Relaxed point defects in PbCa2O4 (Fd-3m)

Each is one defect in a periodic cell, named by the atoms that it adds and removes. Nearby atoms may have rearranged, and its site needn't be the most stable one. Unless it was free, the lattice is the bulk crystal's, which may come from another functional.

One O vacancy (Ca16O31Pb8, charge +2), loosely relaxed in r2SCAN:
55
Lattice="0 0 9.4591 0 -9.4591 0 9.4591 0 0" pbc="T T T"
Ca 4.712 -9.428 0.029
Ca 0.033 -4.754 0.029
O 7.295 -9.399 0.059
O 4.732 -7.103 0.123
O 2.353 -4.724 0.127
O 0.062 -2.152 0.056
Pb 0.517 -8.943 0.509
Pb 5.906 -3.557 1.165
O 7.16 -7.139 2.319
O 2.322 -2.311 2.321
O 4.732 -9.333 2.352
Ca 4.939 -7.031 2.425
O 4.701 -4.759 2.409
O 0.13 -4.731 2.352
Ca 2.429 -4.528 2.426
O 7.107 -2.353 2.373
Ca 9.433 -2.402 2.4
O 9.395 -0.061 2.397
Ca 7.06 -0.029 2.399
Pb 8.341 -5.919 3.54
Pb 3.541 -1.124 3.537
Ca 0.037 -9.429 4.699
O 2.357 -9.33 4.729
O 0.134 -7.106 4.727
O 4.702 -7.05 4.696
O 2.417 -4.762 4.696
O 7.099 -4.725 4.732
O 4.736 -2.362 4.727
Ca 7.081 -2.383 4.679
O 9.432 -2.306 4.737
O 7.165 -0.034 4.73
Ca 4.76 -4.702 4.755
Ca 2.432 -7.032 4.929
Pb 5.908 -8.293 5.896
Pb 1.177 -3.553 5.904
O 6.996 -2.472 6.987
O 2.326 -7.135 7.147
O 7.109 -7.086 7.102
Ca 9.436 -7.057 7.055
Ca 7.08 -4.779 7.075
O 4.734 -4.729 7.094
Ca 4.687 -2.383 7.075
O 2.38 -2.348 7.107
Ca 2.406 -0.024 7.056
O 9.432 -4.72 7.152
O 4.742 -0.03 7.151
O 0.064 -9.4 7.306
Pb 8.152 -1.301 8.156
Pb 3.542 -5.915 8.336
Ca 7.059 -7.059 9.428
O 9.394 -7.057 9.397
O 7.16 -4.726 9.424
Ca 2.402 -2.398 9.431
O 4.737 -2.305 9.428
O 2.411 -0.058 9.397

One Ca vacancy (Ca15O32Pb8, charge -1, atomic moments summing to 0.8 μB), relaxed in r2SCAN:
55
Lattice="0 0 9.4591 0 -9.4591 0 9.4591 0 0" pbc="T T T"
O 7.071 -9.447 0.007
O 0.01 -2.387 0.005
O 4.78 -7.151 0.095
O 2.307 -4.68 0.095
Pb 5.949 -3.51 1.044
Pb 1.229 -8.232 1.223
O 4.735 -4.724 2.172
O 4.779 -9.359 2.304
O 7.154 -7.129 2.326
O 0.102 -4.682 2.307
O 2.33 -2.309 2.326
O 7.13 -2.327 2.307
Ca 7.105 -9.457 2.351
O 2.439 -7.019 2.434
Ca 0 -2.353 2.351
O 9.452 -0.007 2.386
Ca 4.827 -6.98 2.474
Ca 2.476 -4.635 2.469
Pb 8.407 -5.941 3.513
Pb 3.511 -1.046 3.507
Ca 6.984 -2.473 4.633
Ca 0.001 -9.458 4.726
O 4.738 -7.279 4.73
O 2.195 -4.723 4.731
O 7.267 -4.733 4.722
O 9.359 -2.31 4.681
O 4.723 -2.178 4.721
O 7.153 -0.1 4.678
O 2.308 -9.357 4.774
O 0.103 -7.147 4.772
Ca 2.477 -6.984 4.818
Pb 5.949 -8.411 5.945
Pb 1.054 -3.516 5.939
Ca 6.986 -4.823 6.983
Ca 4.635 -2.476 6.978
O 7.023 -2.438 7.018
O 0.009 -9.45 7.067
Ca 0.002 -7.104 7.101
O 2.332 -7.128 7.145
O 7.131 -7.149 7.127
O 9.361 -4.775 7.146
O 2.307 -2.328 7.126
O 4.682 -0.098 7.149
Ca 2.356 0 7.101
O 4.726 -4.732 7.28
Pb 8.232 -1.225 8.23
Pb 3.514 -5.947 8.409
O 9.452 -7.069 9.448
O 7.154 -4.777 9.357
O 4.682 -2.306 9.357
O 2.39 -0.009 9.445
Ca 7.105 -7.103 9.457
Ca 0 -4.728 9.457
Ca 2.356 -2.353 9.454
Ca 4.731 0.001 9.456

One Pb vacancy (Ca16O32Pb7, charge -4), loosely relaxed in r2SCAN:
55
Lattice="0 0 9.4591 0 -9.4591 0 9.4591 0 0" pbc="T T T"
O 7.031 -9.453 0.002
Ca 4.689 -9.444 0.012
Ca 7.134 -7.104 0.011
Ca 0.012 -4.766 0.01
O 2.362 -4.664 0.003
Ca 2.353 -2.322 0.012
Pb 5.912 -3.543 1.179
Ca 4.691 -7.107 2.349
Ca 0.015 -2.324 2.349
O 4.792 -9.458 2.361
Ca 7.134 -9.443 2.351
O 7.035 -7.094 2.361
Ca 2.353 -4.767 2.352
O 0.002 -4.668 2.36
O 4.726 -4.732 2.4
O 2.367 -2.426 2.36
O 7.099 -2.357 2.4
O 2.625 -6.834 2.622
O 9.201 -0.258 2.622
Pb 8.301 -5.934 3.521
Pb 3.521 -1.154 3.522
Ca 0.012 -9.444 4.689
Ca 2.353 -7.104 4.69
O 4.725 -7.056 4.723
O 2.405 -4.733 4.723
Ca 4.716 -4.744 4.712
O 9.422 -2.358 4.724
Ca 7.111 -2.348 4.711
O 7.1 -0.037 4.722
O 2.362 -9.453 4.792
O 0.003 -7.094 4.786
O 7.069 -4.703 4.753
O 4.756 -2.388 4.751
Pb 5.912 -8.277 5.911
Pb 1.185 -3.543 5.91
O 0.002 -9.457 7.031
O 2.367 -7.095 7.031
Ca 2.352 -9.444 7.134
Ca 0.015 -7.106 7.13
O 7.099 -7.055 7.098
O 4.755 -4.705 7.068
Ca 7.111 -4.744 7.107
O 9.423 -4.731 7.097
O 2.406 -2.356 7.1
Ca 4.719 -2.35 7.105
O 7.072 -2.388 7.068
O 4.724 -0.038 7.1
Pb 3.522 -5.934 8.302
Pb 8.301 -1.154 8.302
O 9.201 -6.833 9.196
O 2.618 -0.25 9.206
O 7.1 -4.733 9.418
O 4.723 -2.355 9.418
O 4.793 -7.094 9.457
O 0.003 -2.425 9.457

One Pb vacancy (Ca16O32Pb7, charge -3, atomic moments summing to 0.8 μB), loosely relaxed in r2SCAN:
55
Lattice="0 0 9.4591 0 -9.4591 0 9.4591 0 0" pbc="T T T"
Ca 4.693 -9.448 0.006
O 7.034 -9.448 0.007
O 4.783 -7.098 0.005
Ca 7.109 -7.106 0.007
Ca 0.014 -4.74 0.008
O 2.356 -4.667 0.009
O 0.007 -2.415 0.004
Ca 2.356 -2.323 0.005
Pb 5.915 -3.548 1.185
Ca 7.107 -9.447 2.349
Ca 4.715 -7.108 2.348
Ca 0.014 -2.345 2.347
O 4.781 -9.45 2.357
O 7.048 -7.101 2.354
O 0.01 -4.681 2.354
Ca 2.355 -4.738 2.351
O 4.72 -4.742 2.403
O 2.359 -2.414 2.357
O 7.108 -2.355 2.404
O 2.599 -6.863 2.592
O 9.229 -0.23 2.593
Pb 8.296 -5.929 3.527
Pb 3.52 -1.151 3.525
Ca 0.013 -9.447 4.716
Ca 2.356 -7.105 4.718
O 4.72 -7.052 4.713
O 2.401 -4.741 4.714
Ca 4.72 -4.733 4.722
O 4.751 -2.384 4.749
Ca 7.1 -2.351 4.722
O 9.418 -2.355 4.714
O 7.108 -0.032 4.712
O 2.355 -9.447 4.79
O 0.012 -7.102 4.775
O 7.07 -4.703 4.753
Pb 5.914 -8.272 5.905
Pb 1.181 -3.548 5.906
O 0.007 -9.451 7.04
O 2.36 -7.099 7.041
Ca 2.358 -9.45 7.133
Ca 0.015 -7.108 7.111
O 7.108 -7.052 7.099
O 4.751 -4.706 7.072
Ca 7.101 -4.733 7.105
O 9.42 -4.741 7.1
O 2.401 -2.361 7.094
Ca 4.719 -2.351 7.104
O 7.074 -2.384 7.072
O 4.727 -0.032 7.095
Pb 3.521 -5.932 8.303
Pb 8.3 -1.152 8.304
O 9.231 -6.863 9.227
O 2.616 -0.246 9.21
O 7.108 -4.742 9.424
O 4.725 -2.36 9.424

One interstitial O atom (Ca16O33Pb8, charge -2), loosely relaxed in r2SCAN:
57
Lattice="0 0 9.4591 0 -9.4591 0 9.4591 0 0" pbc="T T T"
O 7.137 -9.338 0.004
Ca 7.084 -7.056 0.013
Ca 2.536 -2.504 0.042
O 0.08 -2.368 0.025
O 4.785 -7.027 0.066
O 2.014 -4.913 0.111
O 5.007 -1.826 0.185
Pb 5.806 -3.548 1.084
Pb 1.164 -8.283 1.172
Ca 2.335 -4.799 2.329
Ca 7.042 -0.085 2.31
O 4.727 -9.359 2.393
O 7.082 -7.168 2.356
O 2.372 -7.132 2.445
Ca 4.738 -7.064 2.364
O 4.688 -4.777 2.406
O 0.002 -4.714 2.362
Ca 0.002 -2.38 2.357
O 2.357 -2.421 2.372
O 7.125 -2.411 2.4
O 9.415 -0.044 2.396
Pb 8.28 -5.94 3.554
Pb 3.573 -1.179 3.558
Ca 4.717 -4.695 4.641
Ca 9.448 -9.456 4.723
O 4.712 -7.098 4.67
O 2.355 -4.776 4.68
O 7.084 -4.713 4.737
Ca 7.08 -2.379 4.733
O 9.436 -2.339 4.711
O 7.122 -0.044 4.684
O 2.323 -9.451 4.776
O 0.043 -7.134 4.778
Ca 2.399 -7.103 4.79
O 4.752 -2.369 4.81
Pb 5.9 -8.29 5.901
Pb 1.185 -3.568 5.916
O 4.838 -4.878 6.777
O 0.042 -9.456 7.058
Ca 0.06 -7.105 7.14
O 2.399 -7.137 7.127
O 7.167 -7.127 7.105
Ca 7.068 -4.798 7.061
O 9.411 -4.775 7.088
O 2.408 -2.385 7.14
O 7.115 -2.423 7.077
Ca 2.376 -0.052 7.106
O 4.711 -0.06 7.099
Ca 4.782 -2.511 7.296
Pb 3.566 -5.747 8.314
Pb 8.276 -1.178 8.31
O 4.293 -3.957 9.079
Ca 4.68 -9.241 9.409
O 9.384 -7.102 9.447
O 7.118 -4.771 9.41
O 2.365 -0.067 9.446
Ca 9.352 -4.694 9.457

One interstitial O atom (Ca16O33Pb8, charge -1, atomic moments summing to 0.9 μB), loosely relaxed in r2SCAN:
57
Lattice="0 0 9.4591 0 -9.4591 0 9.4591 0 0" pbc="T T T"
O 7.11 -9.357 0.023
O 4.765 -7.065 0.047
Ca 7.085 -7.081 0.003
O 2.043 -4.963 0.037
Ca 9.34 -4.716 0.018
O 0.011 -2.386 0.028
Pb 1.171 -8.275 1.174
Pb 5.861 -3.588 1.174
O 4.746 -9.428 2.346
O 7.088 -7.156 2.349
Ca 2.4 -4.752 2.302
O 2.366 -2.396 2.333
Ca 7.082 -0.058 2.331
O 2.396 -7.103 2.409
Ca 4.749 -7.102 2.386
O 0.032 -4.718 2.354
Ca 0.01 -2.382 2.373
O 7.132 -2.399 2.407
O 9.438 -0.042 2.397
O 4.746 -4.813 2.473
Pb 8.288 -5.936 3.556
Pb 3.56 -1.181 3.568
Ca 2.382 -7.087 4.748
O 4.711 -7.096 4.699
O 2.379 -4.756 4.671
Ca 4.73 -4.729 4.711
O 7.086 -4.717 4.749
Ca 7.085 -2.379 4.727
O 9.439 -2.337 4.7
O 7.123 -0.043 4.683
Ca 9.45 0 4.737
O 2.328 -9.435 4.763
O 0.045 -7.131 4.775
O 4.75 -2.386 4.793
Pb 5.921 -8.297 5.908
Pb 1.177 -3.564 5.902
O 4.819 -4.794 6.928
O 7.114 -2.422 7.032
O 0.032 -9.453 7.077
Ca 0.05 -7.101 7.133
O 2.396 -7.118 7.088
O 7.152 -7.103 7.111
Ca 7.103 -4.769 7.064
O 9.426 -4.766 7.107
O 2.391 -2.363 7.125
Ca 2.375 -0.016 7.09
O 4.705 -0.047 7.106
Ca 4.751 -2.447 7.198
Pb 3.58 -5.803 8.298
Pb 8.228 -1.18 8.287
Ca 4.706 -9.327 9.434
O 9.39 -7.096 9.448
O 7.088 -4.784 9.408
O 4.043 -3.875 9.381
O 5.22 -1.99 9.403
O 2.385 -0.049 9.434
Ca 2.344 -2.396 9.456

One interstitial Ca atom (Ca17O32Pb8, charge +2), loosely relaxed in r2SCAN:
57
Lattice="0 0 9.4591 0 -9.4591 0 9.4591 0 0" pbc="T T T"
Ca 4.715 -4.71 0
Ca 4.729 0.001 0.003
O 7.054 -9.424 0.09
O 7.035 -4.645 0.08
O 0.02 -2.397 0.09
O 4.831 -2.411 0.096
Pb 1.188 -8.264 1.114
Pb 6.265 -3.216 1.516
O 4.816 -9.425 2.33
O 2.418 -7.032 2.28
O 7.034 -7.008 2.307
O 0.019 -4.634 2.328
O 4.826 -4.637 2.31
O 2.446 -2.422 2.302
O 0.035 -9.418 2.395
Ca 7.169 -9.281 2.44
Ca 4.727 -7.105 2.382
Ca 2.338 -4.728 2.387
Ca 0.171 -2.281 2.445
O 7.383 -2.065 2.66
Pb 8.264 -5.845 3.54
Pb 3.608 -1.188 3.534
Ca 2.285 -7.169 4.554
Ca 9.457 -9.456 4.729
O 4.635 -7.054 4.703
O 9.421 -7.122 4.692
O 2.398 -4.816 4.7
Ca 4.726 -4.724 4.729
O 2.33 -0.033 4.692
O 7.125 -9.422 4.763
O 7.054 -4.634 4.756
O 4.818 -2.394 4.754
O 0.036 -2.332 4.768
Ca 7.172 -2.285 4.902
Pb 5.846 -8.264 5.915
Pb 1.193 -3.609 5.924
O 2.067 -7.384 6.796
Ca 9.281 -7.169 7.017
Ca 2.283 -0.168 7.013
O 7.006 -7.032 7.149
O 4.633 -4.82 7.15
O 9.426 -4.814 7.127
Ca 7.107 -4.726 7.076
Ca 4.729 -2.335 7.068
O 4.635 -0.017 7.129
O 9.419 -0.035 7.063
O 2.422 -2.441 7.155
O 7.033 -2.417 7.176
Pb 3.206 -6.256 7.939
Pb 8.262 -1.184 8.343
O 9.427 -7.056 9.369
O 4.637 -7.03 9.371
O 2.412 -4.819 9.367
O 2.4 -0.02 9.365
Ca 7.105 -7.105 9.458
Ca 0.001 -4.73 9.454
Ca 2.333 -2.333 9.457

One interstitial Ca atom (Ca17O32Pb8, charge +1, atomic moments summing to 0.8 μB), loosely relaxed in r2SCAN:
57
Lattice="0 0 9.4591 0 -9.4591 0 9.4591 0 0" pbc="T T T"
Ca 4.727 -9.454 0
Ca 7.102 -7.101 -0.001
Ca 4.724 -4.72 0
Ca 2.347 -2.346 -0.001
O 7.053 -9.425 0.093
O 7.045 -4.665 0.058
O 0.03 -2.397 0.092
O 4.789 -2.402 0.059
Pb 1.19 -8.26 1.109
Pb 6.252 -3.203 1.525
O 4.82 -9.424 2.326
O 2.418 -7.033 2.284
O 7.034 -7.01 2.307
O 4.788 -4.666 2.322
O 0.028 -4.632 2.326
O 2.444 -2.419 2.307
O 0.035 -9.416 2.394
Ca 7.169 -9.28 2.442
Ca 4.726 -7.102 2.376
Ca 2.347 -4.727 2.377
Ca 0.172 -2.282 2.442
O 7.411 -2.042 2.681
Pb 8.262 -5.838 3.535
Pb 3.617 -1.19 3.534
Ca 2.283 -7.169 4.555
Ca 9.456 -9.456 4.728
O 4.63 -7.052 4.698
O 9.417 -7.122 4.689
O 2.4 -4.819 4.699
Ca 4.727 -4.726 4.73
O 2.33 -0.038 4.687
O 7.122 -9.414 4.769
O 7.054 -4.631 4.757
O 4.822 -2.398 4.759
O 0.036 -2.332 4.768
Ca 7.17 -2.283 4.902
Pb 5.836 -8.26 5.921
Pb 1.193 -3.615 5.925
O 2.037 -7.409 6.773
Ca 9.279 -7.168 7.016
Ca 2.283 -0.168 7.015
O 4.667 -4.782 7.137
O 9.422 -4.817 7.13
Ca 7.103 -4.725 7.08
Ca 4.728 -2.346 7.079
O 4.632 -0.025 7.131
O 9.417 -0.036 7.063
O 7.008 -7.033 7.15
O 2.42 -2.438 7.152
O 7.035 -2.418 7.172
Pb 3.208 -6.259 7.928
Pb 8.261 -1.189 8.348
O 9.422 -7.053 9.366
O 4.668 -7.046 9.402
O 2.411 -4.787 9.396
O 2.4 -0.024 9.364
Ca 0 -4.726 9.457

One interstitial Pb atom (Ca16O32Pb9, charge +4), loosely relaxed in r2SCAN:
57
Lattice="0 0 9.4591 0 -9.4591 0 9.4591 0 0" pbc="T T T"
O 4.71 -7.128 0.038
O 5.221 -2.411 0.04
Ca 4.681 -0.012 0.008
O 6.985 -9.42 0.068
O 8.977 -2.506 0.142
O 2.474 -4.569 0.158
Pb 1.183 -8.274 1.184
Pb 7.074 -3.55 1.184
Pb 3.993 -3.527 1.201
O 8.972 -4.587 2.223
O 2.463 -2.495 2.228
O 4.708 -9.425 2.322
O 6.984 -7.128 2.299
O 5.224 -4.687 2.316
Ca 7.088 -9.393 2.387
Ca 4.678 -7.079 2.351
O 2.362 -7.033 2.389
O 0.009 -0.001 2.41
Ca 0.111 -2.221 2.505
Ca 1.66 -4.973 2.596
O 7.25 -2.161 2.564
Pb 8.042 -5.997 3.636
Pb 3.622 -1.053 3.673
O 4.68 -7.056 4.691
O 0.043 -7.039 4.676
O 2.361 -4.746 4.659
Ca 4.679 -4.718 4.716
O 0.007 -2.318 4.725
O 7.103 0 4.725
O 2.276 -9.422 4.763
Ca 9.41 -9.42 4.766
Ca 2.379 -7.107 4.756
O 6.982 -4.658 4.765
O 4.708 -2.404 4.761
Ca 7.087 -2.338 4.792
Pb 5.871 -8.272 5.914
Pb 1.183 -3.545 5.91
Ca 7.091 -4.749 7.028
Ca 2.38 -9.428 7.077
O 2.284 -7.113 7.071
O 7.106 -7.087 7.097
Ca 9.415 -7.128 7.059
O 0.014 -4.771 7.098
O 4.707 -4.688 7.058
Ca 4.678 -2.375 7.108
O 6.985 -2.427 7.057
O 0.043 -0.049 7.146
O 4.681 -0.036 7.129
O 2.359 -2.337 7.152
Pb 3.619 -6.019 8.167
Pb 8.046 -1.093 8.191
Ca 1.664 -2.127 9.215
Ca 0.124 -4.869 9.314
O 7.265 -4.931 9.253
Ca 7.092 -7.157 9.437
O 0.014 -7.085 9.417
O 2.362 -0.063 9.439

One interstitial Pb atom (Ca16O32Pb9, charge +2), loosely relaxed in r2SCAN:
57
Lattice="0 0 9.4591 0 -9.4591 0 9.4591 0 0" pbc="T T T"
O 9.382 -7.057 0.03
O 4.769 -7.013 0.038
O 2.317 -4.609 0.037
O 9.327 -2.442 0.042
O 6.929 0 0.041
Pb 1.119 -8.259 1.228
Pb 4.82 -2.506 1.51
Pb 6.871 -4.539 1.965
Ca 2.334 -4.77 2.33
O 2.427 -2.374 2.279
O 4.693 -0.097 2.279
Ca 7.09 -0.022 2.334
Ca 4.645 -7.2 2.356
O 2.324 -7.058 2.447
O 7.084 -6.891 2.358
O 4.76 -4.897 2.402
O 9.197 -4.762 2.357
O 7.224 -2.433 2.411
Ca 0.069 -2.316 2.355
O 9.382 -0.005 2.45
Pb 3.422 -1.096 3.717
Pb 8.436 -6.127 3.843
O 7.043 -4.722 4.532
O 7.098 -9.449 4.627
O 4.705 -7.077 4.646
O 2.307 -4.775 4.622
O 4.743 -2.414 4.634
O 9.4 -2.382 4.645
Ca 4.657 -4.759 4.731
Ca 7.086 -2.337 4.735
O 2.221 -9.36 4.819
Ca 2.427 -7.071 4.816
Ca 9.393 -0.104 4.818
O 0.158 -7.292 4.921
Pb 5.909 -8.25 5.866
Pb 1.111 -3.587 5.865
Ca 4.65 -2.33 6.948
O 4.626 -9.429 6.961
O 7.142 -7.039 7.033
O 9.358 -4.814 7.038
O 4.721 -4.681 7.016
O 7.004 -2.403 7.019
O 2.286 -2.301 6.959
Ca 2.292 -9.427 7.126
O 2.344 -7.08 7.141
Ca 7.027 -4.71 7.133
O 9.398 -0.021 7.141
Ca 0.02 -7.153 7.208
Pb 3.548 -5.82 8.301
Pb 8.138 -1.224 8.299
O 4.29 -1.974 9.018
Ca 4.593 -9.259 9.266
Ca 2.115 -2.275 9.259
O 2.272 -9.416 9.433
Ca 7.084 -7.174 9.364
O 7.186 -4.869 9.403
Ca 0.032 -4.759 9.362

One interstitial Pb atom (Ca16O32Pb9, charge +3, atomic moments summing to 0.8 μB), loosely relaxed in r2SCAN:
57
Lattice="0 0 9.4591 0 -9.4591 0 9.4591 0 0" pbc="T T T"
O 2.316 -9.454 0.013
O 9.394 -7.073 0.033
O 4.784 -7.04 0.045
O 2.34 -4.614 0.046
O 9.361 -2.461 0.048
O 6.935 -0.021 0.045
Pb 1.132 -8.271 1.232
Pb 4.799 -2.475 1.693
Pb 6.921 -4.602 1.847
Ca 7.103 -9.39 2.329
Ca 4.625 -7.181 2.336
O 7.059 -6.872 2.341
Ca 2.251 -4.779 2.33
O 4.779 -4.708 2.307
O 9.188 -4.738 2.34
O 7.03 -2.457 2.304
O 2.487 -2.373 2.322
Ca 0.048 -2.303 2.336
O 4.693 -0.157 2.32
O 2.331 -7.058 2.454
O 9.382 -0.015 2.454
Pb 3.377 -1.05 3.838
Pb 8.415 -6.095 3.876
O 7.011 -4.693 4.501
O 7.068 -9.458 4.61
O 4.7 -7.07 4.616
O 2.311 -4.747 4.611
O 4.736 -2.409 4.637
O 9.395 -2.38 4.614
Ca 4.644 -4.75 4.724
Ca 7.079 -2.328 4.725
Ca 2.416 -7.036 4.837
Ca 9.359 -0.097 4.835
O 2.17 -9.306 4.875
O 0.149 -7.288 4.902
Pb 5.879 -8.267 5.86
Pb 1.128 -3.556 5.864
O 7.138 -7.047 6.98
O 9.367 -4.813 6.985
O 4.72 -4.686 7.005
O 7.011 -2.408 7.007
O 2.324 -2.284 6.974
Ca 4.675 -2.349 7.005
O 4.61 -0.004 6.973
Ca 7.035 -4.72 7.065
Ca 2.266 -9.403 7.173
Ca 0.016 -7.155 7.198
O 2.34 -7.07 7.163
O 9.388 -0.023 7.161
Pb 3.569 -5.824 8.308
Pb 8.144 -1.251 8.308
O 4.434 -2.107 9.172
Ca 4.619 -9.299 9.282
Ca 7.095 -7.209 9.304
O 7.225 -4.909 9.311
Ca 0.068 -4.773 9.305
Ca 2.164 -2.298 9.281

O in place of one Ca atom (Ca15O33Pb8, charge +2, atomic moments summing to 1.7 μB), loosely relaxed in r2SCAN:
56
Lattice="0 0 9.4591 0 -9.4591 0 9.4591 0 0" pbc="T T T"
O 2.301 -4.695 0.024
O 2.412 -0.024 0.037
Ca 4.736 -0.002 0.002
O 7.056 -0.01 0.024
O 4.771 -7.149 0.101
Pb 5.965 -3.536 1.05
Pb 1.19 -8.237 1.204
O 4.736 -4.755 2.2
O 7.153 -7.187 2.321
Ca 2.452 -4.752 2.299
O 0.126 -4.731 2.333
O 2.283 -2.431 2.305
Ca 9.408 -2.407 2.305
Ca 7.129 -0.04 2.349
O 4.776 -9.44 2.379
O 2.457 -7.084 2.45
O 7.094 -2.368 2.356
O 0.045 -0.061 2.407
Ca 4.845 -7.023 2.474
Pb 3.261 -0.968 3.324
Pb 8.373 -5.98 3.488
Ca 6.969 -2.508 4.645
O 9.348 -2.341 4.649
Ca 9.401 -9.434 4.725
O 7.169 -4.783 4.676
O 2.618 -4.329 4.698
O 3.989 -4.032 4.747
O 4.301 -2.659 4.745
O 7.069 -0.178 4.685
O 2.311 -9.383 4.799
O 4.75 -7.192 4.768
O 0.144 -7.103 4.758
Ca 2.472 -7.005 4.796
Pb 5.949 -8.399 5.954
Pb 0.939 -3.288 6.119
Ca 6.991 -4.874 6.967
O 7.056 -2.482 6.994
O 0.037 -0.07 7.04
Ca 2.379 -9.436 7.142
Ca 0.01 -7.156 7.098
O 7.16 -7.181 7.124
O 2.336 -7.122 7.086
O 9.402 -4.801 7.058
Ca 4.726 -2.475 7.148
O 2.399 -2.31 7.14
O 4.701 -0.149 7.115
O 4.722 -4.751 7.241
Pb 8.207 -1.212 8.238
Pb 3.508 -5.988 8.384
O 7.136 -4.795 9.337
O 9.448 -7.08 9.426
Ca 9.444 -4.757 9.441
O -0.001 -2.43 9.406
O 4.671 -2.32 9.425
Ca 7.102 -7.124 9.453
Ca 2.339 -2.362 9.452

O in place of one Ca atom (Ca15O33Pb8, charge -2), loosely relaxed in r2SCAN:
56
Lattice="0 0 9.4591 0 -9.4591 0 9.4591 0 0" pbc="T T T"
Ca 4.718 -9.426 0.012
Ca 7.112 -7.048 0.02
Ca 0.013 -4.707 0.009
O 0.026 -2.356 0.017
Ca 2.374 -2.341 0.005
O 4.794 -7.142 0.071
O 2.293 -4.653 0.109
Pb 5.943 -3.473 0.992
Pb 1.226 -8.212 1.216
O 4.717 -4.691 2.038
Ca 7.1 -9.423 2.349
O 4.783 -9.348 2.286
O 7.176 -7.093 2.344
O 0.108 -4.655 2.285
O 2.337 -2.273 2.331
O 7.136 -2.292 2.272
O 9.441 -9.45 2.369
O 2.425 -7.008 2.419
Ca 4.834 -6.924 2.441
Ca 0.011 -2.342 2.368
Ca 2.518 -4.608 2.514
Pb 8.433 -5.882 3.538
Pb 3.53 -1.016 3.525
O 4.583 -6.153 4.567
Ca 6.967 -2.462 4.598
Ca 0.013 -9.428 4.713
O 4.682 -7.629 4.681
O 1.992 -4.709 4.701
O 9.336 -2.24 4.674
O 4.733 -2.134 4.733
O 7.175 -0.091 4.667
O 2.291 -9.344 4.777
O 0.077 -7.148 4.786
Ca 2.448 -6.925 4.819
O 7.369 -4.658 4.762
Pb 0.99 -3.471 5.942
Pb 6.067 -8.501 6.063
Ca 6.979 -4.771 6.977
Ca 4.605 -2.465 6.964
O 7.022 -2.363 7.013
Ca 2.353 -9.426 7.091
O 9.449 -9.405 7.069
O 7.149 -7.099 7.141
Ca 0.027 -7.047 7.101
O 2.275 -2.294 7.13
O 2.353 -7.095 7.161
O 9.346 -4.74 7.186
O 4.673 -0.094 7.173
O 4.763 -4.658 7.375
Pb 8.251 -1.203 8.253
Pb 3.534 -5.887 8.426
O 7.188 -4.741 9.345
O 4.679 -2.239 9.333
O 2.376 -9.451 9.432
O 7.071 -9.399 9.449
O 9.446 -7.054 9.438

O in place of one Ca atom (Ca15O33Pb8, charge +1, atomic moments summing to 0.9 μB), loosely relaxed in r2SCAN:
56
Lattice="0 0 9.4591 0 -9.4591 0 9.4591 0 0" pbc="T T T"
O 7.059 -9.458 0.03
Ca 9.441 -4.755 0
O 2.29 -4.695 0.022
O 2.402 -0.027 0.038
O 4.77 -7.156 0.091
Pb 5.94 -3.554 1.065
Pb 1.183 -8.229 1.206
O 4.718 -4.749 2.207
O 7.176 -7.178 2.324
Ca 2.464 -4.756 2.297
O 0.14 -4.729 2.338
O 2.289 -2.423 2.306
O 7.101 -2.362 2.339
Ca 9.412 -2.408 2.303
O 2.461 -7.096 2.443
O 0.041 -0.064 2.401
O 4.778 -0.001 2.352
Ca 7.124 -0.033 2.355
Ca 4.862 -7.008 2.491
Pb 3.262 -0.95 3.325
Pb 8.355 -5.938 3.529
Ca 6.977 -2.525 4.635
O 9.369 -2.315 4.642
Ca 9.378 -9.418 4.725
O 4.701 -7.273 4.724
O 7.221 -4.734 4.717
O 2.619 -4.34 4.696
O 3.987 -4.038 4.74
O 4.296 -2.667 4.745
O 7.062 -0.192 4.685
O 2.276 -9.415 4.806
O 0.152 -7.101 4.758
Ca 2.489 -7.029 4.795
Pb 5.916 -8.382 5.92
Pb 0.919 -3.289 6.115
Ca 6.989 -4.883 6.955
O 7.07 -2.479 6.995
O 0.041 -0.066 7.047
Ca 2.382 -9.442 7.142
Ca 0.009 -7.151 7.091
O 7.157 -7.2 7.12
O 2.339 -7.127 7.095
O 9.426 -4.802 7.092
Ca 4.733 -2.485 7.148
O 2.393 -2.321 7.137
O 4.702 -0.163 7.113
O 4.731 -4.74 7.246
Pb 8.202 -1.207 8.241
Pb 3.526 -5.967 8.375
O 7.143 -4.787 9.345
Ca 4.734 -9.456 9.447
O 9.441 -7.081 9.419
O 0.007 -2.419 9.405
O 4.673 -2.309 9.426
Ca 7.095 -7.112 9.455
Ca 2.347 -2.366 9.452

O in place of one Ca atom (Ca15O33Pb8, charge -1, atomic moments summing to 0.9 μB), loosely relaxed in r2SCAN:
56
Lattice="0 0 9.4591 0 -9.4591 0 9.4591 0 0" pbc="T T T"
Ca 4.706 -9.444 0.027
Ca 7.107 -7.049 0.018
Ca 0.009 -4.713 0.008
O 0.029 -2.37 0.023
O 4.778 -7.142 0.053
O 2.303 -4.663 0.095
Pb 5.93 -3.495 1.03
Pb 1.217 -8.213 1.209
O 4.729 -4.691 2.153
Ca 7.097 -9.421 2.319
O 4.77 -9.298 2.322
O 7.105 -7.093 2.341
O 0.1 -4.666 2.302
O 2.327 -2.252 2.327
O 7.129 -2.283 2.268
O 9.435 -9.439 2.367
O 2.423 -6.99 2.414
Ca 4.767 -6.929 2.366
Ca 9.458 -2.34 2.361
Ca 2.49 -4.579 2.487
Pb 8.385 -5.901 3.515
Pb 3.534 -1.031 3.531
Ca 6.971 -2.481 4.59
O 7.173 -0.078 4.646
Ca 0.031 -9.444 4.701
O 2.14 -4.704 4.722
O 7.298 -4.692 4.74
O 9.346 -2.268 4.678
O 4.748 -2.12 4.747
O 2.327 -9.29 4.767
O 4.781 -7.491 4.772
O 0.062 -7.143 4.77
Ca 2.369 -6.933 4.759
O 4.775 -6.121 4.755
Pb 1.032 -3.496 5.925
Pb 6.186 -8.634 6.179
Ca 6.98 -4.757 6.976
Ca 4.594 -2.484 6.969
O 7.004 -2.336 7
Ca 2.325 -9.422 7.091
O 9.414 -9.402 7.052
O 2.349 -7.095 7.095
O 7.141 -7.095 7.132
Ca 0.024 -7.046 7.101
O 2.268 -2.284 7.125
O 9.347 -4.732 7.167
O 4.654 -0.076 7.166
O 4.745 -4.693 7.297
Pb 8.264 -1.226 8.264
Pb 3.518 -5.901 8.379
O 7.171 -4.737 9.346
O 4.675 -2.268 9.349
O 2.374 -9.444 9.426
O 7.052 -9.4 9.412
O 9.442 -7.053 9.439
Ca 2.363 -2.339 9.456
